Relaxed structures from a DFT study of gaseous ZnEt(OSiH3); name: ethyl(siloxo)zinc

They can include metastable forms and fragments. An ion may have rearranged or come apart. Learned potentials proposed many of the starting structures.

The neutral form of ZnEt(OSiH3) (2 C, 8 H, 1 O, 1 Si and 1 Zn atoms, singlet), relaxed in ωB97X-D3(BJ):
13
pbc="F F F"
Zn -0.204 0.076 0.218
C 1.239 1.71 -1.741
C 1.093 1.435 -0.236
H 1.99 2.493 -1.938
H 1.556 0.811 -2.295
H 0.292 2.049 -2.192
H 0.811 2.361 0.295
H 2.063 1.13 0.192
Si -1.767 -2.414 1.54
O -1.433 -1.144 0.592
H -1.356 -3.695 0.896
H -3.229 -2.485 1.816
H -1.056 -2.328 2.852

The cation of ZnEt(OSiH3) (2 C, 8 H, 1 O, 1 Si and 1 Zn atoms, charge +1, doublet), relaxed in ωB97X-D3(BJ):
13
pbc="F F F"
Zn -0.041 -0.148 0.095
C 0.636 2.25 -1.238
C 1.077 1.654 0.042
H 1.204 3.214 -1.314
H 0.927 1.679 -2.134
H -0.426 2.543 -1.265
H 0.694 2.07 0.989
H 2.074 1.185 0.1
Si -1.237 -2.935 0.977
O -1.004 -1.584 0.027
H -2.237 -3.773 0.281
H -1.723 -2.508 2.313
H 0.056 -3.648 1.128

The anion of ZnEt(OSiH3) (2 C, 8 H, 1 O, 1 Si and 1 Zn atoms, charge -1, doublet), relaxed in ωB97X-D3(BJ):
13
pbc="F F F"
Zn 0.991 -0.32 0.893
C 0.599 1.654 -1.317
C 1.611 1.268 -0.231
H 0.91 2.527 -1.929
H 0.42 0.818 -2.016
H -0.386 1.896 -0.882
H 1.793 2.123 0.45
H 2.593 1.028 -0.68
Si -1.668 -2.165 1.134
O -0.803 -0.962 0.551
H -1.095 -3.537 0.895
H -3.042 -2.218 0.516
H -1.923 -2.111 2.616
